Relaxed structures from a DFT study of O at the coincidence interface of Ru(0001) with N-terminated TiN(111)

They can include metastable forms and reference structures, such as a clean host or a free molecule. Learned potentials proposed many of the starting structures, and made any amorphous part.

A slab (N52ORu96Ti39), relaxed in r2SCAN with the first 42 atoms held:
188
Lattice="10.8172 0 0 -5.4086 9.368 0 0 0 32.32" pbc="T T F"
Ti 9.144 0.447 12.426
Ti 2.055 4.119 12.426
Ti -0.004 6.265 12.419
Ti 2.906 6.959 12.419
Ti -2.037 8.423 12.426
Ti 0.85 9.132 12.419
Ti 4.148 1.972 12.506
Ti 7.049 2.635 12.461
Ti -0.861 3.333 12.506
Ti 4.997 4.84 12.461
Ti -2.885 5.514 12.461
Ti 5.874 7.683 12.506
Ti 1.251 1.207 12.551
N 6.66 4.33 13.327
N 5.814 1.442 13.391
N 8.689 2.129 13.389
N 3.739 3.672 13.389
N -1.234 5.041 13.391
N 4.582 6.506 13.391
N -3.267 7.187 13.389
N 2.965 0.698 13.546
N 0.834 2.946 13.546
N 1.654 5.78 13.539
N -0.399 7.939 13.539
N 2.498 8.637 13.539
N 5.362 9.345 13.546
Ru 1.289 4.349 15.199
Ru -1.455 8.971 15.199
Ru 3.919 9.037 15.199
Ru 2.671 1.917 15.264
Ru 5.382 1.933 15.306
Ru 8.087 2.047 15.318
Ru -0.074 2.081 15.264
Ru 3.969 4.234 15.318
Ru 6.66 4.33 15.319
Ru -1.444 4.422 15.306
Ru 2.573 6.64 15.287
Ru 5.222 6.634 15.306
Ru -2.895 6.707 15.318
Ru -0.114 6.713 15.287
Ru -4.252 8.99 15.264
Ru 1.293 9.004 15.287
N 0.007 0.008 6.517
N 2.911 0.729 6.517
N 5.824 1.448 6.505
N 8.743 2.166 6.507
N 0.835 2.884 6.517
N 3.744 3.607 6.507
N 6.659 4.33 6.499
N -1.245 5.047 6.505
N 1.667 5.767 6.503
N 4.581 6.494 6.505
N -3.325 7.216 6.507
N -0.417 7.935 6.503
N 2.502 8.655 6.503
Ti 1.251 7.452 7.243
Ti 4.575 0.246 7.26
Ti 7.489 0.969 7.253
Ti -0.415 1.687 7.272
Ti 2.5 2.409 7.272
Ti 5.411 3.131 7.252
Ti 8.322 3.848 7.252
Ti 0.421 4.567 7.26
Ti 3.334 5.292 7.253
Ti 6.246 6.011 7.252
Ti -1.662 6.728 7.253
Ti 4.165 8.176 7.26
Ti -3.741 8.892 7.272
N 9.162 0.487 8.803
N 1.251 1.207 8.825
N 4.157 1.929 8.804
N 7.077 2.651 8.794
N -0.827 3.363 8.804
N 2.08 4.084 8.803
N 4.997 4.807 8.794
N -2.913 5.531 8.793
N 0.001 6.249 8.787
N 2.918 6.971 8.788
N 5.832 7.698 8.805
N -2.081 8.418 8.803
N 0.834 9.137 8.788
Ti 0.008 0.006 9.946
Ti 2.912 0.731 9.946
Ti 5.809 1.436 9.916
Ti 8.737 2.157 9.917
Ti 0.832 2.884 9.946
Ti 3.739 3.617 9.918
Ti 6.659 4.33 9.887
Ti -1.227 5.04 9.916
Ti 1.672 5.784 9.905
Ti 4.578 6.513 9.916
Ti -3.315 7.215 9.917
Ti -0.405 7.922 9.905
Ti 2.485 8.652 9.905
N 4.578 0.24 11.143
N 7.492 0.962 11.126
N 5.407 3.124 11.11
N 8.33 3.847 11.11
N 0.425 4.571 11.142
N 3.326 5.293 11.126
N 6.242 6.018 11.11
N -1.657 6.735 11.126
N 1.251 7.452 11.138
N 4.159 8.178 11.142
N -0.404 1.688 11.176
N 2.495 2.399 11.176
N -3.747 8.902 11.176
Ru -0.103 0.438 17.339
Ru 2.593 0.419 17.339
Ru 5.296 0.415 17.346
Ru 8.017 0.431 17.335
Ru 1.261 2.764 17.339
Ru -0.085 5.107 17.346
Ru 2.603 5.103 17.335
Ru -1.46 7.456 17.336
Ru 1.25 7.453 17.333
Ru 3.949 7.469 17.346
Ru -1.436 2.776 17.365
Ru 3.952 2.75 17.365
Ru 6.664 2.775 17.374
Ru -2.814 5.112 17.374
Ru 5.309 5.103 17.373
Ru -4.173 7.464 17.365
Ru -0.094 1.989 19.495
Ru 2.601 1.979 19.494
Ru 5.313 1.983 19.486
Ru 8.016 1.995 19.487
Ru -1.453 4.337 19.486
Ru 1.256 4.325 19.471
Ru 3.959 4.321 19.487
Ru 6.659 4.33 19.494
Ru -2.814 6.671 19.487
Ru -0.104 6.672 19.465
Ru 2.604 6.669 19.465
Ru 5.3 6.669 19.486
Ru -4.164 9.018 19.494
Ru -1.46 9.01 19.471
Ru 1.252 9.015 19.465
Ru 3.955 9.021 19.47
Ru 5.306 0.425 21.63
Ru 8.012 0.426 21.625
Ru -1.454 2.77 21.633
Ru 3.953 2.767 21.633
Ru 6.659 2.764 21.638
Ru -2.803 5.114 21.638
Ru -0.102 5.112 21.631
Ru 2.599 5.11 21.625
Ru 5.301 5.113 21.637
Ru -4.16 7.454 21.633
Ru -1.454 7.456 21.625
Ru 1.249 7.453 21.629
Ru 3.952 7.454 21.63
Ru -0.107 0.424 21.656
Ru 2.606 0.425 21.657
Ru 1.248 2.774 21.657
Ru -0.108 1.989 23.774
Ru 2.604 1.991 23.776
Ru 5.301 1.983 23.77
Ru 8.013 1.982 23.77
Ru -1.45 4.329 23.771
Ru 1.248 4.346 23.754
Ru 3.946 4.329 23.769
Ru 6.656 4.331 23.76
Ru -2.805 6.678 23.77
Ru -0.109 6.67 23.768
Ru 2.604 6.668 23.768
Ru 5.301 6.678 23.77
Ru -4.16 9.009 23.775
Ru -1.442 9.006 23.755
Ru 1.249 9.019 23.768
Ru 3.939 9.007 23.753
Ru 5.309 0.424 25.81
Ru 8.009 0.423 25.81
Ru -1.498 2.795 25.815
Ru 3.997 2.793 25.814
Ru 6.657 2.774 25.808
Ru -2.812 5.109 25.808
Ru -0.102 5.116 25.81
Ru 2.598 5.112 25.81
Ru 5.31 5.108 25.809
Ru -4.162 7.402 25.814
Ru -1.452 7.453 25.81
Ru 1.25 7.453 25.808
Ru 3.95 7.454 25.81
Ru -0.055 0.451 25.879
Ru 2.557 0.456 25.876
Ru 1.248 2.717 25.877
O 1.243 1.209 27.235

A slab (N52ORu95Ti39), relaxed in r2SCAN with the first 42 atoms held:
187
Lattice="10.8172 0 0 -5.4086 9.368 0 0 0 32.32" pbc="T T F"
Ti 9.144 0.447 12.426
Ti 2.055 4.119 12.426
Ti -0.004 6.265 12.419
Ti 2.906 6.959 12.419
Ti -2.037 8.423 12.426
Ti 0.85 9.132 12.419
Ti 4.148 1.972 12.506
Ti 7.049 2.635 12.461
Ti -0.861 3.333 12.506
Ti 4.997 4.84 12.461
Ti -2.885 5.514 12.461
Ti 5.874 7.683 12.506
Ti 1.251 1.207 12.551
N 6.66 4.33 13.327
N 5.814 1.442 13.391
N 8.689 2.129 13.389
N 3.739 3.672 13.389
N -1.234 5.041 13.391
N 4.582 6.506 13.391
N -3.267 7.187 13.389
N 2.965 0.698 13.546
N 0.834 2.946 13.546
N 1.654 5.78 13.539
N -0.399 7.939 13.539
N 2.498 8.637 13.539
N 5.362 9.345 13.546
Ru 1.289 4.349 15.199
Ru -1.455 8.971 15.199
Ru 3.919 9.037 15.199
Ru 2.671 1.917 15.264
Ru 5.382 1.933 15.306
Ru 8.087 2.047 15.318
Ru -0.074 2.081 15.264
Ru 3.969 4.234 15.318
Ru 6.66 4.33 15.319
Ru -1.444 4.422 15.306
Ru 2.573 6.64 15.287
Ru 5.222 6.634 15.306
Ru -2.895 6.707 15.318
Ru -0.114 6.713 15.287
Ru -4.252 8.99 15.264
Ru 1.293 9.004 15.287
N 0.007 0.008 6.518
N 2.911 0.729 6.518
N 5.824 1.448 6.506
N 8.743 2.166 6.507
N 0.835 2.884 6.518
N 3.744 3.607 6.508
N 6.659 4.33 6.499
N -1.245 5.047 6.506
N 1.667 5.767 6.503
N 4.581 6.494 6.505
N -3.325 7.216 6.507
N -0.417 7.935 6.503
N 2.502 8.655 6.503
Ti 1.251 7.452 7.244
Ti 4.575 0.246 7.261
Ti 7.489 0.969 7.253
Ti -0.415 1.687 7.272
Ti 2.5 2.409 7.273
Ti 5.41 3.131 7.253
Ti 8.322 3.847 7.252
Ti 0.421 4.567 7.26
Ti 3.334 5.292 7.253
Ti 6.245 6.011 7.252
Ti -1.662 6.728 7.253
Ti 4.165 8.176 7.26
Ti -3.741 8.892 7.273
N 9.162 0.487 8.803
N 1.251 1.207 8.825
N 4.157 1.929 8.804
N 7.078 2.651 8.793
N -0.827 3.363 8.805
N 2.08 4.084 8.803
N 4.997 4.807 8.794
N -2.913 5.531 8.794
N 0.001 6.249 8.787
N 2.918 6.971 8.788
N 5.832 7.698 8.805
N -2.081 8.418 8.803
N 0.834 9.137 8.788
Ti 0.008 0.006 9.946
Ti 2.912 0.732 9.946
Ti 5.809 1.436 9.916
Ti 8.737 2.157 9.917
Ti 0.832 2.884 9.946
Ti 3.739 3.617 9.917
Ti 6.659 4.33 9.888
Ti -1.226 5.04 9.916
Ti 1.672 5.784 9.905
Ti 4.578 6.513 9.916
Ti -3.315 7.215 9.917
Ti -0.405 7.922 9.905
Ti 2.486 8.652 9.905
N 4.578 0.24 11.142
N 7.492 0.962 11.126
N 5.406 3.124 11.11
N 8.33 3.847 11.11
N 0.425 4.571 11.142
N 3.326 5.293 11.126
N 6.242 6.018 11.11
N -1.657 6.735 11.126
N 1.25 7.452 11.139
N 4.159 8.178 11.142
N -0.404 1.688 11.176
N 2.495 2.399 11.176
N -3.747 8.902 11.176
Ru -0.106 0.438 17.337
Ru 2.596 0.418 17.337
Ru 5.294 0.414 17.348
Ru 8.018 0.43 17.338
Ru 1.261 2.765 17.338
Ru -0.085 5.107 17.347
Ru 2.603 5.103 17.335
Ru -1.461 7.457 17.337
Ru 1.25 7.453 17.333
Ru 3.95 7.469 17.348
Ru -1.435 2.775 17.366
Ru 3.95 2.75 17.367
Ru 6.664 2.775 17.374
Ru -2.813 5.113 17.374
Ru 5.31 5.104 17.374
Ru -4.173 7.464 17.365
Ru -0.098 1.996 19.494
Ru 2.605 1.984 19.493
Ru 5.311 1.982 19.479
Ru 8.019 1.992 19.479
Ru -1.452 4.338 19.48
Ru 1.257 4.329 19.475
Ru 3.957 4.324 19.48
Ru 6.659 4.333 19.49
Ru -2.811 6.669 19.487
Ru -0.103 6.671 19.469
Ru 2.602 6.668 19.47
Ru 5.298 6.664 19.486
Ru -4.165 9.015 19.492
Ru -1.455 9.009 19.475
Ru 1.253 9.014 19.462
Ru 3.95 9.02 19.474
Ru -0.105 0.427 21.627
Ru 2.605 0.426 21.627
Ru 5.311 0.431 21.643
Ru 8.008 0.432 21.639
Ru -1.46 2.768 21.641
Ru 1.25 2.77 21.634
Ru 3.961 2.767 21.64
Ru 6.66 2.767 21.622
Ru -2.809 5.106 21.645
Ru -0.105 5.11 21.635
Ru 2.605 5.109 21.63
Ru 5.309 5.104 21.646
Ru -4.16 7.453 21.622
Ru -1.453 7.457 21.628
Ru 1.25 7.46 21.625
Ru 3.951 7.454 21.631
Ru -4.159 9.015 23.739
Ru -0.109 1.99 23.763
Ru 2.609 1.989 23.763
Ru 5.275 1.97 23.784
Ru 8.042 1.97 23.784
Ru -1.452 4.331 23.794
Ru 1.249 4.335 23.762
Ru 3.95 4.331 23.794
Ru 6.657 4.364 23.788
Ru -2.809 6.665 23.76
Ru -0.097 6.669 23.763
Ru 2.596 6.669 23.763
Ru 5.308 6.666 23.761
Ru -1.449 9.02 23.76
Ru 1.25 9.011 23.792
Ru 3.948 9.02 23.758
O 6.658 2.765 25.008
Ru 5.23 0.318 25.837
Ru 8.091 0.319 25.836
Ru -0.102 0.428 25.798
Ru 2.604 0.428 25.798
Ru -1.321 2.754 25.836
Ru 1.25 2.772 25.802
Ru 3.822 2.752 25.837
Ru -0.102 5.114 25.831
Ru 2.601 5.111 25.829
Ru -2.752 5.235 25.836
Ru 5.253 5.235 25.836
Ru -4.159 7.453 25.795
Ru -1.45 7.453 25.799
Ru 1.251 7.453 25.828
Ru 3.948 7.451 25.8

A slab (N52ORu96Ti39), relaxed in r2SCAN with the first 42 atoms held:
188
Lattice="10.8172 0 0 -5.4086 9.368 0 0 0 32.32" pbc="T T F"
Ti 9.144 0.447 12.426
Ti 2.055 4.119 12.426
Ti -0.004 6.265 12.419
Ti 2.906 6.959 12.419
Ti -2.037 8.423 12.426
Ti 0.85 9.132 12.419
Ti 4.148 1.972 12.506
Ti 7.049 2.635 12.461
Ti -0.861 3.333 12.506
Ti 4.997 4.84 12.461
Ti -2.885 5.514 12.461
Ti 5.874 7.683 12.506
Ti 1.251 1.207 12.551
N 6.66 4.33 13.327
N 5.814 1.442 13.391
N 8.689 2.129 13.389
N 3.739 3.672 13.389
N -1.234 5.041 13.391
N 4.582 6.506 13.391
N -3.267 7.187 13.389
N 2.965 0.698 13.546
N 0.834 2.946 13.546
N 1.654 5.78 13.539
N -0.399 7.939 13.539
N 2.498 8.637 13.539
N 5.362 9.345 13.546
Ru 1.289 4.349 15.199
Ru -1.455 8.971 15.199
Ru 3.919 9.037 15.199
Ru 2.671 1.917 15.264
Ru 5.382 1.933 15.306
Ru 8.087 2.047 15.318
Ru -0.074 2.081 15.264
Ru 3.969 4.234 15.318
Ru 6.66 4.33 15.319
Ru -1.444 4.422 15.306
Ru 2.573 6.64 15.287
Ru 5.222 6.634 15.306
Ru -2.895 6.707 15.318
Ru -0.114 6.713 15.287
Ru -4.252 8.99 15.264
Ru 1.293 9.004 15.287
O 1.49 6.464 5.372
N 1.703 5.616 6.389
N 2.907 0.726 6.524
N 5.828 1.44 6.511
N 8.744 2.167 6.513
N 0.829 2.858 6.525
N 3.759 3.585 6.515
N 6.664 4.326 6.499
N -1.227 5.036 6.514
N 4.574 6.47 6.514
N -3.329 7.21 6.51
N -0.484 7.951 6.498
N 2.555 8.697 6.498
N -5.397 9.364 6.519
Ti 1.253 7.441 7.014
Ti 4.569 0.252 7.276
Ti 7.493 0.974 7.269
Ti -0.419 1.664 7.282
Ti 2.5 2.398 7.287
Ti 5.425 3.113 7.261
Ti 8.317 3.84 7.26
Ti 0.363 4.495 7.317
Ti 3.416 5.254 7.309
Ti 6.257 6.002 7.259
Ti -1.669 6.729 7.27
Ti 4.172 8.174 7.277
Ti -3.739 8.886 7.281
N 9.169 0.484 8.804
N 1.252 1.203 8.829
N 4.154 1.927 8.811
N 7.079 2.654 8.796
N -0.829 3.362 8.802
N 2.078 4.094 8.785
N 4.999 4.807 8.792
N -2.919 5.528 8.796
N 0.004 6.242 8.77
N 2.919 6.963 8.77
N 5.836 7.694 8.81
N -2.085 8.413 8.804
N 0.831 9.153 8.79
Ti 2.913 0.729 9.948
Ti 5.811 1.429 9.915
Ti 8.745 2.159 9.924
Ti 3.733 3.607 9.941
Ti 6.65 4.329 9.893
Ti -1.229 5.039 9.926
Ti 1.671 5.787 9.871
Ti 4.579 6.511 9.924
Ti -3.313 7.213 9.922
Ti -0.395 7.913 9.883
Ti 2.479 8.641 9.884
Ti 0.008 0 9.95
Ti 0.835 2.878 9.967
N 4.58 0.236 11.141
N 7.491 0.957 11.124
N 5.406 3.125 11.116
N 8.332 3.845 11.114
N 0.426 4.572 11.141
N 3.324 5.293 11.125
N 6.243 6.017 11.115
N -1.653 6.736 11.125
N 1.251 7.452 11.13
N 4.155 8.178 11.141
N -0.405 1.685 11.181
N 2.496 2.397 11.181
N -3.746 8.9 11.18
Ru -0.105 0.438 17.336
Ru 2.594 0.418 17.336
Ru 5.295 0.414 17.346
Ru 8.017 0.43 17.336
Ru 1.261 2.766 17.336
Ru -0.085 5.107 17.347
Ru 2.603 5.104 17.336
Ru -1.46 7.457 17.336
Ru 1.25 7.453 17.334
Ru 3.949 7.469 17.347
Ru -1.436 2.776 17.364
Ru 3.952 2.75 17.364
Ru 6.664 2.775 17.373
Ru -2.814 5.112 17.373
Ru 5.309 5.103 17.373
Ru -4.173 7.465 17.364
Ru -0.096 1.992 19.491
Ru 2.604 1.98 19.491
Ru 5.314 1.984 19.484
Ru 8.016 1.994 19.484
Ru -1.454 4.337 19.484
Ru 1.257 4.327 19.472
Ru 3.958 4.322 19.485
Ru 6.66 4.33 19.495
Ru -2.813 6.672 19.485
Ru -0.104 6.672 19.466
Ru 2.604 6.669 19.466
Ru 5.301 6.668 19.484
Ru -4.164 9.015 19.491
Ru -1.459 9.009 19.472
Ru 1.253 9.016 19.466
Ru 3.954 9.02 19.472
Ru -0.104 0.426 21.64
Ru 2.603 0.427 21.64
Ru 5.307 0.424 21.637
Ru 8.011 0.424 21.632
Ru -1.452 2.769 21.634
Ru 1.25 2.771 21.64
Ru 3.953 2.767 21.634
Ru 6.659 2.768 21.639
Ru -2.805 5.113 21.639
Ru -0.1 5.114 21.637
Ru 2.599 5.113 21.632
Ru 5.304 5.112 21.638
Ru -4.16 7.455 21.634
Ru -1.452 7.456 21.633
Ru 1.25 7.453 21.627
Ru 3.951 7.454 21.637
Ru -0.103 1.988 23.771
Ru 2.6 1.988 23.771
Ru 5.304 1.988 23.768
Ru 8.011 1.988 23.768
Ru -1.455 4.33 23.769
Ru 1.248 4.33 23.766
Ru 3.952 4.33 23.768
Ru 6.657 4.331 23.77
Ru -2.808 6.674 23.768
Ru -0.103 6.673 23.767
Ru 2.6 6.672 23.767
Ru 5.305 6.673 23.769
Ru -4.16 9.015 23.771
Ru -1.456 9.015 23.767
Ru 1.25 9.014 23.767
Ru 3.953 9.014 23.767
Ru -0.102 0.427 25.817
Ru 2.601 0.429 25.817
Ru 5.309 0.425 25.814
Ru 8.01 0.426 25.814
Ru -1.454 2.77 25.813
Ru 1.249 2.769 25.817
Ru 3.954 2.768 25.813
Ru 6.659 2.768 25.812
Ru -2.806 5.113 25.812
Ru -0.102 5.115 25.814
Ru 2.601 5.112 25.814
Ru 5.305 5.112 25.812
Ru -4.16 7.454 25.814
Ru -1.453 7.455 25.814
Ru 1.25 7.453 25.812
Ru 3.951 7.453 25.814

A slab (N52ORu96Ti39), relaxed in r2SCAN with the first 42 atoms held:
188
Lattice="10.8172 0 0 -5.4086 9.368 0 0 0 32.32" pbc="T T F"
Ti 9.144 0.447 12.426
Ti 2.055 4.119 12.426
Ti -0.004 6.265 12.419
Ti 2.906 6.959 12.419
Ti -2.037 8.423 12.426
Ti 0.85 9.132 12.419
Ti 4.148 1.972 12.506
Ti 7.049 2.635 12.461
Ti -0.861 3.333 12.506
Ti 4.997 4.84 12.461
Ti -2.885 5.514 12.461
Ti 5.874 7.683 12.506
Ti 1.251 1.207 12.551
N 6.66 4.33 13.327
N 5.814 1.442 13.391
N 8.689 2.129 13.389
N 3.739 3.672 13.389
N -1.234 5.041 13.391
N 4.582 6.506 13.391
N -3.267 7.187 13.389
N 2.965 0.698 13.546
N 0.834 2.946 13.546
N 1.654 5.78 13.539
N -0.399 7.939 13.539
N 2.498 8.637 13.539
N 5.362 9.345 13.546
Ru 1.289 4.349 15.199
Ru -1.455 8.971 15.199
Ru 3.919 9.037 15.199
Ru 2.671 1.917 15.264
Ru 5.382 1.933 15.306
Ru 8.087 2.047 15.318
Ru -0.074 2.081 15.264
Ru 3.969 4.234 15.318
Ru 6.66 4.33 15.319
Ru -1.444 4.422 15.306
Ru 2.573 6.64 15.287
Ru 5.222 6.634 15.306
Ru -2.895 6.707 15.318
Ru -0.114 6.713 15.287
Ru -4.252 8.99 15.264
Ru 1.293 9.004 15.287
O 2.269 6.35 5.677
N 1.457 5.566 6.362
N 0.037 0.017 6.517
N 2.926 0.74 6.521
N 5.809 1.469 6.505
N 8.75 2.175 6.513
N 3.727 3.641 6.483
N 6.655 4.323 6.5
N -1.27 5.04 6.543
N 4.67 6.534 6.53
N -3.294 7.225 6.515
N -0.379 7.933 6.481
N 2.549 8.741 6.529
N 0.83 2.857 6.554
Ti 1.27 7.443 7.144
Ti 5.402 3.152 7.248
Ti 3.322 5.311 7.153
Ti 4.594 0.257 7.256
Ti 7.486 0.995 7.27
Ti -0.423 1.674 7.291
Ti 2.49 2.408 7.283
Ti 8.307 3.837 7.271
Ti 6.275 6.015 7.272
Ti -1.649 6.722 7.264
Ti 4.193 8.197 7.259
Ti -3.718 8.896 7.278
Ti 0.372 4.517 7.372
N 2.898 6.951 8.734
N 9.171 0.495 8.819
N 1.259 1.205 8.836
N 4.156 1.934 8.802
N 7.073 2.659 8.804
N -0.838 3.353 8.82
N 2.076 4.082 8.803
N 4.988 4.807 8.778
N -2.911 5.536 8.811
N 0 6.247 8.788
N 5.846 7.705 8.819
N -2.071 8.419 8.805
N 0.832 9.133 8.772
Ti 0.01 0.001 9.948
Ti 2.917 0.731 9.948
Ti 5.81 1.439 9.917
Ti 8.735 2.157 9.921
Ti 3.733 3.622 9.906
Ti 6.652 4.335 9.89
Ti -1.235 5.043 9.943
Ti 1.676 5.787 9.886
Ti 4.572 6.51 9.903
Ti -3.315 7.215 9.921
Ti -0.4 7.919 9.892
Ti 2.481 8.65 9.892
Ti 0.835 2.874 9.971
N 4.581 0.24 11.141
N 7.488 0.957 11.125
N 5.404 3.126 11.109
N 8.328 3.849 11.117
N 0.426 4.571 11.147
N 3.326 5.296 11.119
N 6.236 6.018 11.109
N -1.655 6.737 11.131
N 1.254 7.452 11.131
N 4.154 8.174 11.136
N -0.403 1.687 11.183
N 2.497 2.399 11.179
N -3.745 8.902 11.181
Ru -0.105 0.438 17.337
Ru 2.595 0.418 17.337
Ru 5.296 0.415 17.346
Ru 8.017 0.431 17.336
Ru 1.262 2.766 17.336
Ru -0.085 5.107 17.347
Ru 2.603 5.104 17.336
Ru -1.46 7.457 17.336
Ru 1.25 7.453 17.334
Ru 3.949 7.469 17.347
Ru -1.436 2.776 17.365
Ru 3.952 2.75 17.364
Ru 6.665 2.775 17.373
Ru -2.814 5.112 17.373
Ru 5.31 5.104 17.373
Ru -4.173 7.465 17.365
Ru -0.096 1.992 19.491
Ru 2.605 1.981 19.491
Ru 5.315 1.984 19.484
Ru 8.016 1.994 19.484
Ru -1.453 4.338 19.484
Ru 1.258 4.327 19.472
Ru 3.959 4.323 19.485
Ru 6.66 4.33 19.495
Ru -2.812 6.673 19.485
Ru -0.103 6.672 19.466
Ru 2.605 6.669 19.466
Ru 5.301 6.668 19.484
Ru -4.163 9.016 19.491
Ru -1.458 9.01 19.472
Ru 1.253 9.016 19.466
Ru 3.955 9.021 19.472
Ru -0.103 0.427 21.64
Ru 2.604 0.428 21.64
Ru 5.308 0.425 21.637
Ru 8.012 0.425 21.632
Ru -1.451 2.77 21.634
Ru 1.251 2.772 21.64
Ru 3.954 2.768 21.634
Ru 6.66 2.769 21.639
Ru -2.804 5.114 21.639
Ru -0.099 5.115 21.637
Ru 2.6 5.114 21.632
Ru 5.305 5.113 21.638
Ru -4.159 7.456 21.634
Ru -1.451 7.457 21.633
Ru 1.251 7.454 21.627
Ru 3.952 7.455 21.637
Ru -0.102 1.989 23.771
Ru 2.601 1.99 23.771
Ru 5.306 1.989 23.768
Ru 8.012 1.989 23.768
Ru -1.454 4.331 23.769
Ru 1.25 4.332 23.766
Ru 3.953 4.331 23.768
Ru 6.658 4.332 23.77
Ru -2.806 6.675 23.768
Ru -0.102 6.675 23.767
Ru 2.601 6.673 23.767
Ru 5.306 6.674 23.769
Ru -4.159 9.016 23.771
Ru -1.454 9.016 23.767
Ru 1.251 9.015 23.767
Ru 3.954 9.016 23.767
Ru -0.1 0.428 25.817
Ru 2.603 0.43 25.817
Ru 5.31 0.427 25.814
Ru 8.012 0.427 25.814
Ru -1.452 2.771 25.813
Ru 1.25 2.771 25.816
Ru 3.955 2.77 25.813
Ru 6.66 2.769 25.812
Ru -2.804 5.114 25.812
Ru -0.1 5.116 25.814
Ru 2.602 5.114 25.814
Ru 5.306 5.113 25.812
Ru -4.159 7.455 25.813
Ru -1.452 7.456 25.814
Ru 1.251 7.455 25.812
Ru 3.952 7.454 25.814
